Relaxed structures from a DFT study of the Σ77 (8-23)[11-2] symmetric tilt grain boundary in fcc Al

They can include metastable forms and reference structures, such as a clean host or a free molecule. Learned potentials proposed many of the starting structures, and made any amorphous part.

One form of the boundary (Al120), relaxed in r2SCAN:
120
Lattice="4.8924 0 0 -1.6308 14.3103 0 0 0 28.0159" pbc="T T T"
Al 3.243 1.709 0.156
Al 2.444 4.401 0.361
Al 1.631 7.155 0.587
Al 0.818 9.91 0.813
Al 0.018 12.601 1.018
Al 0.795 0.883 1.32
Al -0.005 3.559 1.494
Al 4.085 6.297 1.677
Al 3.261 9.084 1.926
Al 2.462 11.796 2.168
Al 3.226 0.064 2.52
Al 2.429 2.734 2.67
Al 1.628 5.449 2.813
Al 0.823 8.232 3.042
Al 0.026 10.974 3.305
Al -0.864 13.537 3.712
Al -0.019 1.901 3.831
Al 4.07 4.605 3.927
Al 3.284 7.355 4.057
Al 2.48 10.192 4.394
Al 1.543 12.699 4.988
Al 2.414 1.081 5.071
Al 1.605 3.786 5.141
Al 0.797 6.516 5.222
Al 0.023 9.365 5.501
Al 4.858 0.281 6.224
Al -0.935 11.863 6.183
Al 4.058 2.999 6.257
Al 3.236 5.702 6.28
Al 2.436 8.434 6.341
Al 1.629 2.217 7.591
Al 0.813 4.946 7.591
Al -0.045 7.636 7.591
Al 1.477 10.941 7.591
Al 0.794 13.769 7.591
Al 2.436 8.434 8.841
Al 4.058 2.999 8.925
Al 3.236 5.702 8.901
Al 4.858 0.281 8.958
Al -0.935 11.863 8.998
Al 0.023 9.365 9.68
Al 1.605 3.786 10.041
Al 0.797 6.516 9.96
Al 2.414 1.081 10.11
Al 1.543 12.699 10.193
Al 2.48 10.192 10.787
Al 3.284 7.355 11.125
Al 4.07 4.605 11.255
Al -0.019 1.901 11.35
Al -0.864 13.537 11.469
Al 0.026 10.974 11.876
Al 0.823 8.232 12.139
Al 1.628 5.449 12.369
Al 2.429 2.734 12.511
Al 3.226 0.064 12.661
Al 2.462 11.796 13.014
Al 3.261 9.084 13.255
Al 4.085 6.297 13.505
Al -0.005 3.559 13.688
Al 0.795 0.883 13.862
Al 0.018 12.601 14.164
Al 0.818 9.91 14.369
Al 1.631 7.155 14.595
Al 2.444 4.401 14.821
Al 3.243 1.709 15.026
Al 2.466 13.428 15.328
Al 3.267 10.752 15.502
Al -0.823 8.014 15.684
Al 0.001 5.227 15.934
Al 0.8 2.514 16.176
Al 0.036 14.247 16.528
Al 0.832 11.577 16.678
Al 1.633 8.861 16.821
Al 2.438 6.079 17.05
Al 3.235 3.336 17.313
Al 4.125 0.774 17.72
Al 3.28 12.409 17.839
Al -0.808 9.706 17.935
Al -0.022 6.955 18.065
Al 0.782 4.119 18.402
Al 1.719 1.611 18.996
Al 1.657 10.525 19.149
Al 0.848 13.229 19.079
Al 2.465 7.795 19.23
Al 3.239 4.945 19.509
Al 4.197 2.447 20.191
Al -1.597 14.029 20.232
Al 0.825 5.876 20.349
Al 0.026 8.608 20.288
Al -0.796 11.312 20.265
Al 2.467 0.541 21.599
Al 1.785 3.37 21.599
Al 3.307 6.674 21.599
Al 2.449 9.364 21.599
Al 1.633 12.093 21.599
Al 0.825 5.876 22.849
Al 0.026 8.608 22.909
Al -0.796 11.312 22.933
Al 4.197 2.447 23.006
Al -1.597 14.029 22.966
Al 3.239 4.945 23.688
Al 2.465 7.795 23.968
Al 1.657 10.525 24.049
Al 0.848 13.229 24.118
Al 1.719 1.611 24.201
Al 0.782 4.119 24.795
Al -0.022 6.955 25.133
Al -0.808 9.706 25.263
Al 3.28 12.409 25.358
Al 4.125 0.774 25.477
Al 3.235 3.336 25.884
Al 2.438 6.079 26.147
Al 1.633 8.861 26.377
Al 0.832 11.577 26.519
Al 0.036 14.247 26.669
Al 0.8 2.514 27.022
Al 0.001 5.227 27.263
Al -0.823 8.014 27.513
Al 3.267 10.752 27.696
Al 2.466 13.428 27.87

One form of the boundary (Al122), relaxed in r2SCAN:
122
Lattice="4.8924 0 0 -1.6308 14.3103 0 0 0 28.4057" pbc="T T T"
Al 3.425 12.122 0.094
Al 4.245 0.538 0.296
Al 3.399 3.273 0.57
Al 2.569 5.959 0.855
Al 1.765 8.613 1.102
Al 0.979 11.281 1.262
Al 0.17 13.992 1.428
Al 0.949 2.42 1.673
Al 0.112 5.14 1.985
Al -0.686 7.782 2.277
Al 3.444 10.45 2.424
Al 2.625 13.145 2.532
Al 3.388 1.587 2.756
Al 2.541 4.293 3.114
Al 1.727 6.957 3.468
Al 1.03 9.625 3.653
Al 0.201 12.302 3.737
Al 0.95 0.701 3.873
Al 0.068 3.451 4.146
Al 4.099 6.145 4.653
Al 3.516 8.849 4.814
Al 2.693 11.542 4.868
Al 1.81 14.206 4.903
Al 2.448 2.492 5.266
Al 1.546 5.233 5.715
Al 1.213 8.003 6.143
Al 0.388 10.714 6.205
Al -0.479 13.402 6.21
Al 0.04 1.746 6.314
Al 3.828 4.216 6.669
Al 2.913 11.407 7.548
Al 2.041 14.033 7.506
Al 3.766 8.738 7.558
Al 0.027 6.243 7.92
Al 1.187 3.504 8.021
Al 1.354 0.691 8.478
Al 1.349 9.504 8.733
Al 0.486 12.196 8.669
Al 2.395 6.905 9.031
Al 3.367 4.295 9.34
Al 3.865 1.585 9.481
Al 3.037 13.084 9.85
Al -1.056 10.358 9.982
Al -0.125 7.745 10.249
Al 0.816 5.078 10.428
Al 1.472 2.391 10.649
Al 0.629 13.957 10.915
Al 1.423 11.208 11.125
Al 2.292 8.549 11.355
Al 3.178 5.899 11.61
Al 3.945 3.209 11.817
Al 4.715 0.514 12.021
Al -0.995 12.068 12.277
Al -0.157 9.381 12.52
Al 0.702 6.708 12.754
Al 1.5 4.041 12.962
Al 2.279 1.347 13.159
Al 1.461 12.926 13.383
Al 2.296 10.211 13.647
Al 3.133 7.536 13.904
Al 3.944 4.875 14.125
Al -0.164 2.188 14.297
Al -0.984 13.773 14.499
Al -0.137 11.038 14.773
Al 0.693 8.352 15.058
Al 1.497 5.698 15.304
Al 2.283 3.03 15.465
Al 3.092 0.318 15.631
Al 2.313 11.89 15.875
Al 3.15 9.17 16.188
Al 3.948 6.528 16.48
Al -0.182 3.86 16.627
Al 0.636 1.165 16.735
Al -0.126 12.723 16.959
Al 0.721 10.017 17.317
Al 1.534 7.353 17.671
Al 3.06 2.009 17.939
Al 2.232 4.685 17.856
Al 2.311 13.609 18.075
Al 3.193 10.859 18.349
Al -0.837 8.165 18.855
Al -0.254 5.461 19.017
Al 1.451 0.104 19.106
Al 0.569 2.768 19.071
Al 0.814 11.818 19.469
Al 1.716 9.078 19.918
Al 2.048 6.307 20.346
Al 3.74 0.909 20.413
Al 2.874 3.597 20.408
Al 3.222 12.565 20.517
Al -0.567 10.094 20.872
Al 1.221 0.277 21.709
Al 0.349 2.903 21.751
Al -0.504 5.572 21.761
Al 3.235 8.067 22.123
Al 2.075 10.807 22.224
Al 1.907 13.619 22.681
Al 2.776 2.115 22.872
Al 1.912 4.806 22.936
Al 0.867 7.405 23.234
Al -0.106 10.016 23.543
Al -0.604 12.726 23.683
Al 0.224 1.227 24.053
Al 4.318 3.952 24.185
Al 3.387 6.565 24.451
Al 2.446 9.232 24.631
Al 1.79 11.92 24.852
Al 2.632 0.353 25.118
Al 1.839 3.102 25.328
Al 0.97 5.762 25.557
Al 0.083 8.411 25.813
Al -0.683 11.101 26.02
Al -1.454 13.797 26.224
Al 4.256 2.242 26.48
Al 3.418 4.929 26.723
Al 2.559 7.602 26.957
Al 1.761 10.269 27.165
Al 0.983 12.964 27.362
Al 1.8 1.384 27.586
Al 0.966 4.099 27.85
Al 0.128 6.774 28.107
Al -0.683 9.435 28.328

One form of the boundary (Al120), relaxed in r2SCAN:
120
Lattice="4.8924 0 0 -1.6308 14.3103 0 0 0 27.9776" pbc="T T T"
Al 1.971 13.963 0.135
Al 2.782 2.29 0.339
Al 1.975 4.984 0.531
Al 1.154 7.749 0.785
Al 0.326 10.489 1.054
Al -0.479 13.14 1.325
Al 0.33 1.46 1.534
Al 4.413 4.14 1.688
Al 3.607 6.883 1.883
Al 2.773 9.655 2.163
Al 1.972 12.328 2.466
Al 2.782 0.633 2.715
Al 1.969 3.305 2.822
Al 1.161 6.021 2.945
Al 0.325 8.837 3.255
Al -0.482 11.497 3.649
Al -1.298 14.107 3.968
Al 4.422 2.471 4.052
Al 3.581 5.16 4.126
Al 2.778 7.933 4.298
Al 1.949 10.709 4.717
Al 1.148 13.307 5.139
Al 1.988 1.698 5.195
Al 1.151 4.388 5.228
Al 0.29 7.053 5.271
Al -0.578 9.804 5.88
Al 4.501 0.858 6.547
Al -1.251 12.436 6.513
Al 3.668 3.562 6.554
Al 2.817 6.235 6.564
Al 1.805 8.828 6.626
Al 0.363 6.892 7.847
Al 2.065 1.577 7.902
Al 1.233 4.258 7.88
Al 1.241 13.195 7.918
Al 2.284 10.667 8.387
Al 2.904 7.822 8.832
Al 4.51 2.36 9.045
Al 3.669 5.04 8.994
Al -1.194 13.977 9.111
Al -0.231 11.377 9.429
Al 0.48 8.739 9.79
Al 1.284 5.9 10.168
Al 2.075 3.18 10.28
Al 2.899 0.508 10.375
Al 2.151 12.22 10.662
Al 2.94 9.539 10.93
Al 3.747 6.767 11.233
Al -0.356 4.014 11.422
Al 0.456 1.33 11.555
Al -0.323 13.013 11.767
Al 0.479 10.363 12.041
Al 1.289 7.643 12.306
Al 2.107 4.865 12.573
Al 2.914 2.165 12.752
Al 2.113 13.842 12.968
Al 2.931 11.191 13.19
Al 3.732 8.476 13.425
Al -0.334 5.719 13.672
Al 0.477 2.995 13.902
Al 1.291 0.347 14.124
Al 0.48 12.02 14.328
Al 1.286 9.326 14.519
Al 2.107 6.561 14.773
Al 2.936 3.822 15.043
Al 3.74 1.17 15.314
Al 2.931 12.85 15.523
Al -1.151 10.17 15.676
Al -0.345 7.428 15.872
Al 0.489 4.656 16.152
Al 1.29 1.982 16.455
Al 0.479 13.677 16.703
Al 1.293 11.006 16.811
Al 2.101 8.29 16.934
Al 2.936 5.473 17.244
Al 3.744 2.813 17.637
Al 4.56 0.203 17.957
Al -1.16 11.839 18.041
Al -0.319 9.151 18.115
Al 0.483 6.378 18.287
Al 1.313 3.601 18.706
Al 2.113 1.004 19.127
Al 2.11 9.922 19.216
Al 1.274 12.612 19.184
Al 2.972 7.258 19.26
Al 3.84 4.507 19.869
Al 4.512 1.874 20.502
Al -0.406 10.748 20.543
Al -1.239 13.452 20.536
Al 1.457 5.482 20.614
Al 0.445 8.075 20.553
Al 2.899 7.419 21.836
Al 2.02 1.116 21.907
Al 2.029 10.052 21.869
Al 1.196 12.734 21.891
Al 0.978 3.643 22.376
Al 0.358 6.489 22.821
Al -0.407 9.27 22.983
Al -1.248 11.951 23.034
Al 4.455 0.333 23.1
Al 3.493 2.933 23.418
Al 2.782 5.571 23.779
Al 1.977 8.41 24.157
Al 1.187 11.13 24.268
Al 0.363 13.802 24.364
Al 1.111 2.09 24.651
Al 0.322 4.771 24.919
Al -0.485 7.544 25.222
Al 3.617 10.296 25.411
Al 2.805 12.98 25.544
Al 3.585 1.297 25.756
Al 2.782 3.947 26.03
Al 1.973 6.667 26.295
Al 1.155 9.445 26.561
Al 0.348 12.146 26.741
Al 1.149 0.468 26.956
Al 0.33 3.12 27.179
Al -0.47 5.834 27.413
Al 3.596 8.591 27.66
Al 2.785 11.315 27.891

One form of the boundary (Al236), relaxed in r2SCAN:
236
Lattice="9.7849 0 0 -1.6308 14.3103 0 0 0 27.5301" pbc="T T T"
Al 1.987 10.205 0.084
Al 6.892 10.191 0.103
Al 1.174 12.914 0.322
Al 6.07 12.914 0.356
Al 1.979 1.343 0.605
Al 6.871 1.361 0.639
Al 1.17 4.06 0.86
Al 6.067 4.064 0.872
Al 0.364 6.711 1.065
Al 5.253 6.705 1.076
Al -0.447 9.367 1.22
Al 4.448 9.359 1.232
Al -1.263 12.077 1.437
Al 3.632 12.059 1.431
Al 4.427 0.519 1.713
Al 9.317 0.518 1.732
Al 3.608 3.249 2.001
Al 8.508 3.222 2.03
Al 2.795 5.868 2.278
Al 7.687 5.855 2.294
Al 1.992 8.525 2.413
Al 6.885 8.518 2.428
Al 1.178 11.217 2.564
Al 6.078 11.218 2.575
Al 0.36 13.968 2.801
Al 5.253 13.978 2.827
Al 1.164 2.415 3.116
Al 6.075 2.416 3.129
Al 0.339 5.042 3.441
Al 5.244 5.024 3.466
Al -0.453 7.693 3.583
Al 4.441 7.685 3.591
Al 3.626 10.364 3.68
Al 8.522 10.378 3.68
Al 2.82 13.096 3.831
Al 7.697 13.136 3.902
Al 3.618 1.626 4.182
Al 8.517 1.566 4.302
Al 2.777 4.199 4.686
Al 7.649 4.158 4.747
Al 6.887 6.849 4.843
Al 1.987 6.864 4.84
Al 1.173 9.546 4.897
Al 6.07 9.541 4.907
Al 5.23 12.231 4.986
Al 0.349 12.263 4.997
Al 1.18 0.749 5.245
Al 6.055 0.756 5.268
Al 0.375 3.443 5.809
Al 5.109 3.335 5.891
Al -0.454 6.071 5.998
Al 4.451 6.065 5.991
Al 3.641 8.763 6.028
Al 8.535 8.758 6.026
Al 2.791 11.433 6.052
Al 7.719 11.427 6.061
Al 1.961 14.183 6.116
Al 6.766 13.99 6.372
Al 7.323 2.386 7.187
Al 4.325 13.356 7.348
Al 2.753 2.443 7.385
Al 6.923 5.236 7.364
Al 2.058 5.276 7.358
Al 1.232 8.007 7.366
Al 6.13 7.999 7.364
Al 0.408 10.702 7.368
Al 5.293 10.71 7.364
Al -0.434 13.371 7.399
Al -0.014 1.49 7.575
Al 2.069 14.207 8.615
Al -0.425 6.123 8.732
Al 4.497 6.09 8.732
Al 3.676 8.792 8.702
Al 8.552 8.827 8.702
Al 2.83 11.462 8.684
Al 7.718 11.525 8.663
Al 5.234 3.361 8.786
Al 0.533 3.57 9.03
Al 6.247 0.811 9.354
Al 1.376 0.746 9.599
Al 0.415 12.291 9.747
Al 5.335 12.355 9.68
Al 1.227 9.577 9.831
Al 6.117 9.595 9.82
Al 2.045 6.889 9.886
Al 6.94 6.9 9.888
Al 7.744 4.206 9.987
Al 2.926 4.24 10.081
Al 8.673 1.611 10.36
Al 3.787 1.659 10.538
Al 7.77 13.213 10.772
Al 2.927 13.141 10.896
Al 3.719 10.429 11.035
Al 8.588 10.429 11.04
Al -0.39 7.747 11.142
Al 4.511 7.733 11.134
Al 0.433 5.115 11.328
Al 5.347 5.073 11.267
Al 1.291 2.477 11.637
Al 6.206 2.452 11.565
Al 5.36 14.043 11.865
Al 0.479 13.988 11.97
Al 6.161 11.281 12.135
Al 1.273 11.257 12.163
Al 2.077 8.573 12.307
Al 6.961 8.568 12.302
Al 7.775 5.907 12.439
Al 2.889 5.921 12.457
Al 3.726 3.291 12.723
Al 8.608 3.261 12.681
Al 4.544 0.565 13.015
Al 9.423 0.565 12.983
Al -1.179 12.129 13.268
Al 3.737 12.111 13.296
Al -0.365 9.421 13.501
Al 4.537 9.409 13.488
Al 0.448 6.774 13.671
Al 5.343 6.755 13.653
Al 6.167 4.105 13.849
Al 1.262 4.12 13.868
Al 2.084 1.396 14.121
Al 6.98 1.397 14.087
Al 1.283 12.95 14.404
Al 6.175 12.968 14.37
Al 2.087 10.246 14.637
Al 6.985 10.25 14.625
Al 2.901 7.606 14.841
Al 7.79 7.6 14.83
Al 8.601 4.943 14.985
Al 3.706 4.952 14.997
Al 9.417 2.233 15.202
Al 4.522 2.251 15.196
Al -1.163 13.792 15.497
Al 3.727 13.791 15.478
Al -0.354 11.088 15.795
Al 4.546 11.061 15.766
Al 5.36 8.442 16.043
Al 0.467 8.456 16.059
Al 1.269 5.793 16.193
Al 6.162 5.786 16.178
Al 2.076 3.092 16.34
Al 6.976 3.093 16.329
Al 2.901 0.333 16.592
Al 7.794 0.343 16.566
Al 2.079 11.894 16.894
Al 6.99 11.895 16.881
Al 2.91 9.286 17.231
Al 7.815 9.269 17.206
Al 8.607 6.618 17.348
Al -0.368 3.932 17.445
Al 4.528 3.946 17.445
Al 3.713 6.625 17.356
Al 5.334 1.215 17.596
Al 0.457 1.174 17.667
Al 4.536 12.684 17.947
Al -0.363 12.745 18.067
Al 5.377 10.112 18.452
Al 0.505 10.152 18.512
Al 6.167 7.447 18.605
Al 1.267 7.461 18.608
Al 2.084 4.769 18.672
Al 6.981 4.765 18.662
Al 7.805 2.047 18.762
Al 2.924 2.08 18.751
Al 2.099 13.554 19.033
Al 6.974 13.561 19.01
Al 7.779 10.867 19.574
Al 3.045 10.975 19.656
Al 0.435 2.884 19.826
Al 5.363 2.877 19.817
Al 4.513 5.547 19.793
Al -0.381 5.552 19.791
Al 3.703 8.245 19.756
Al 8.608 8.24 19.763
Al 6.193 0.128 19.881
Al 1.389 0.32 20.137
Al 0.831 11.924 20.952
Al 3.829 0.955 21.113
Al 2.861 3.6 21.129
Al 7.746 3.608 21.133
Al 2.024 6.311 21.129
Al 6.922 6.303 21.131
Al 6.096 9.034 21.123
Al 1.231 9.074 21.129
Al 5.401 11.867 21.15
Al 8.588 0.939 21.164
Al 8.168 12.821 21.34
Al 6.085 0.103 22.381
Al 0.436 2.786 22.428
Al 5.325 2.848 22.449
Al -0.398 5.483 22.467
Al 4.478 5.518 22.467
Al 3.657 8.221 22.497
Al 8.579 8.187 22.497
Al 2.92 10.949 22.552
Al 7.621 10.74 22.795
Al 1.907 13.499 23.119
Al 2.819 1.955 23.445
Al 6.778 13.564 23.364
Al 7.739 2.019 23.512
Al 2.037 4.716 23.585
Al 6.927 4.734 23.596
Al 1.214 7.41 23.653
Al 6.109 7.421 23.651
Al 0.41 10.104 23.752
Al 5.228 10.07 23.846
Al -0.519 12.699 24.125
Al 4.367 12.651 24.303
Al 0.384 1.097 24.537
Al 5.227 1.169 24.661
Al -0.434 3.881 24.805
Al 4.436 3.882 24.8
Al 3.643 6.577 24.899
Al 8.544 6.563 24.907
Al 2.807 9.238 25.032
Al 7.721 9.195 25.093
Al 1.948 11.859 25.33
Al 6.863 11.833 25.402
Al 2.794 0.268 25.63
Al 7.675 0.323 25.735
Al 1.993 3.029 25.9
Al 6.881 3.053 25.928
Al 1.193 5.742 26.067
Al 6.078 5.737 26.072
Al 0.379 8.404 26.204
Al 5.265 8.389 26.222
Al -0.454 11.049 26.446
Al 4.428 11.019 26.488
Al -1.268 13.745 26.748
Al 3.61 13.746 26.78
Al 9.333 2.181 27.033
Al 4.417 2.199 27.061
Al 3.617 4.901 27.253
Al 8.519 4.889 27.266
Al 7.707 7.536 27.436
Al 2.811 7.555 27.418

The cleaved cell (Al120), relaxed in r2SCAN:
120
Lattice="4.8924 0 0 -1.6308 14.3103 0 0 0 41.0159" pbc="T T F"
Al 0.047 7.441 6.882
Al 0.851 4.815 7.075
Al 1.676 2.148 7.301
Al 0.865 13.784 7.542
Al 1.669 11.109 7.736
Al 2.491 8.379 7.797
Al 3.285 5.618 8.121
Al 4.108 2.947 8.313
Al 0.037 0.28 8.55
Al -0.791 11.917 8.758
Al 0.014 9.259 9.001
Al 0.838 6.531 9.325
Al 1.632 3.81 9.562
Al 2.462 1.119 9.801
Al 1.65 12.727 10.018
Al 2.463 10.014 10.175
Al 3.263 7.332 10.384
Al 4.063 4.63 10.639
Al -0.013 1.944 10.874
Al -0.826 13.574 11.108
Al -0.021 10.908 11.33
Al 0.784 8.218 11.538
Al 1.604 5.497 11.802
Al 2.425 2.789 12.046
Al 3.252 0.093 12.283
Al 2.436 11.716 12.489
Al 3.234 9.018 12.662
Al 4.048 6.31 12.895
Al -0.024 3.6 13.149
Al 0.799 0.914 13.402
Al -0.008 12.576 13.654
Al 0.796 9.884 13.825
Al 1.602 7.167 14.034
Al 2.427 4.441 14.289
Al 3.254 1.737 14.559
Al 2.464 13.406 14.828
Al 3.26 10.714 14.97
Al -0.837 7.999 15.129
Al -0.012 5.249 15.386
Al 0.807 2.541 15.67
Al 0.033 14.251 16.018
Al 0.826 11.571 16.153
Al 1.621 8.857 16.284
Al 2.42 6.099 16.513
Al 3.234 3.366 16.8
Al 4.123 0.783 17.205
Al 3.28 12.404 17.316
Al -0.816 9.698 17.397
Al -0.034 6.964 17.523
Al 0.775 4.142 17.874
Al 1.711 1.622 18.466
Al 1.649 10.525 18.615
Al 0.845 13.234 18.554
Al 2.449 7.801 18.698
Al 3.221 4.965 18.986
Al 4.18 2.455 19.657
Al -0.803 11.305 19.732
Al 3.288 14.028 19.695
Al 0.801 5.889 19.818
Al 0.011 8.611 19.756
Al 2.454 0.544 21.081
Al 1.762 3.375 21.099
Al 3.288 6.697 21.073
Al 2.432 9.374 21.073
Al 1.623 12.094 21.076
Al 0.812 5.92 22.322
Al 0.009 8.631 22.384
Al -0.806 11.326 22.408
Al 3.288 14.041 22.438
Al 4.176 2.455 22.486
Al 3.231 4.976 23.16
Al 2.447 7.819 23.449
Al 1.645 10.536 23.524
Al 0.842 13.24 23.591
Al 1.701 1.63 23.68
Al 0.769 4.16 24.256
Al -0.048 6.982 24.611
Al -0.831 9.716 24.746
Al 3.266 12.42 24.83
Al 4.112 0.785 24.941
Al 3.232 3.369 25.341
Al 2.418 6.1 25.627
Al 1.612 8.86 25.862
Al 0.819 11.566 25.985
Al 0.024 14.255 26.114
Al 0.795 2.55 26.45
Al -0.033 5.269 26.746
Al -0.863 8.025 27.012
Al 3.234 10.745 27.179
Al 2.436 13.425 27.323
Al 3.229 1.748 27.595
Al 2.407 4.44 27.857
Al 1.585 7.159 28.112
Al 0.778 9.874 28.327
Al -0.014 12.564 28.483
Al 0.795 0.927 28.711
Al -0.037 3.621 28.962
Al 4.032 6.338 29.216
Al 3.213 9.071 29.477
Al 2.416 11.761 29.667
Al 3.237 0.106 29.887
Al 2.412 2.788 30.132
Al 1.595 5.478 30.368
Al 0.794 8.184 30.623
Al -0.001 10.865 30.823
Al -0.811 13.57 30.975
Al -0.006 1.958 31.203
Al 4.055 4.654 31.448
Al 3.258 7.377 31.689
Al 2.44 10.106 32.005
Al 1.641 12.766 32.24
Al 2.459 1.121 32.453
Al 1.631 3.797 32.688
Al 0.813 6.468 32.885
Al 0.023 9.229 33.212
Al -0.788 11.96 33.259
Al 0.024 0.319 33.454
Al 4.084 2.99 33.703
Al 3.263 5.656 33.938
Al 2.469 8.285 34.134

The cleaved cell (Al120), relaxed in r2SCAN:
120
Lattice="4.8924 0 0 -1.6308 14.3103 0 0 0 41.0159" pbc="T T F"
Al -0.04 7.55 6.475
Al 2.409 8.307 7.384
Al 3.374 5.603 7.686
Al 4.128 2.958 7.948
Al 0.038 0.315 8.187
Al -0.801 11.989 8.396
Al -0.009 9.318 8.519
Al 0.894 6.443 8.788
Al 1.674 3.787 8.952
Al 2.474 1.118 9.202
Al 1.639 12.768 9.417
Al 2.426 10.092 9.604
Al 3.285 7.389 9.897
Al 4.087 4.669 10.193
Al 0.018 1.97 10.445
Al -0.809 13.582 10.681
Al -0.002 10.893 10.859
Al 0.805 8.186 11.032
Al 1.631 5.468 11.288
Al 2.434 2.783 11.524
Al 3.247 0.108 11.762
Al 2.422 11.755 11.974
Al 3.218 9.063 12.154
Al 4.051 6.348 12.42
Al -0.02 3.625 12.685
Al 0.804 0.932 12.943
Al -0.009 12.572 13.177
Al 0.788 9.878 13.334
Al 1.602 7.158 13.533
Al 2.424 4.44 13.794
Al 3.237 1.747 14.057
Al 2.443 13.421 14.329
Al 3.24 10.735 14.464
Al -0.856 8.027 14.634
Al -0.021 5.272 14.897
Al 0.798 2.558 15.195
Al 0.026 14.257 15.532
Al 0.825 11.571 15.672
Al 1.614 8.859 15.798
Al 2.421 6.099 16.027
Al 3.235 3.364 16.305
Al 4.114 0.781 16.707
Al 3.271 12.414 16.822
Al -0.83 9.714 16.904
Al -0.042 6.978 17.039
Al 0.773 4.162 17.39
Al 1.7 1.627 17.969
Al 1.645 10.532 18.128
Al 0.845 13.238 18.07
Al 2.449 7.812 18.209
Al 3.231 4.977 18.49
Al 4.171 2.452 19.147
Al 3.29 14.036 19.211
Al 0.813 5.911 19.335
Al 0.01 8.627 19.271
Al -0.807 11.319 19.251
Al 2.458 0.541 20.574
Al 1.768 3.37 20.554
Al 3.287 6.688 20.583
Al 2.432 9.37 20.583
Al 1.623 12.095 20.582
Al 0.796 5.879 21.838
Al 0.01 8.607 21.897
Al -0.805 11.312 21.927
Al 4.189 2.455 21.973
Al 3.291 14.033 21.954
Al 3.213 4.95 22.671
Al 2.445 7.798 22.956
Al 1.646 10.525 23.042
Al 0.843 13.236 23.098
Al 1.715 1.627 23.178
Al 0.763 4.134 23.79
Al -0.044 6.961 24.127
Al -0.823 9.7 24.256
Al 3.277 12.411 24.34
Al 4.122 0.791 24.45
Al 3.221 3.365 24.864
Al 2.411 6.092 25.139
Al 1.609 8.854 25.372
Al 0.819 11.568 25.506
Al 0.028 14.254 25.637
Al 0.795 2.54 25.993
Al -0.023 5.249 26.274
Al -0.851 7.99 26.519
Al 3.25 10.718 26.683
Al 2.455 13.416 26.824
Al 3.241 1.749 27.11
Al 2.417 4.447 27.377
Al 1.587 7.162 27.625
Al 0.781 9.879 27.83
Al -0.018 12.572 28.007
Al 0.791 0.911 28.258
Al -0.034 3.602 28.517
Al 4.034 6.298 28.767
Al 3.229 9.013 28.972
Al 2.423 11.732 29.153
Al 3.238 0.098 29.371
Al 2.42 2.8 29.615
Al 1.588 5.511 29.894
Al 0.774 8.205 30.118
Al -0.025 10.891 30.334
Al -0.835 13.564 30.554
Al -0.017 1.937 30.78
Al 4.068 4.628 31.049
Al 3.263 7.312 31.265
Al 2.45 10.036 31.422
Al 1.635 12.737 31.635
Al 2.444 1.12 31.856
Al 1.646 3.83 32.103
Al 0.814 6.563 32.433
Al 0.011 9.222 32.682
Al -0.794 11.897 32.899
Al 0.024 0.257 33.107
Al 4.089 2.916 33.319
Al 3.291 5.682 33.635
Al 2.47 8.407 33.709
Al 1.669 11.087 33.902
Al 0.853 13.764 34.123
Al 1.662 2.122 34.348
Al 0.844 4.743 34.541
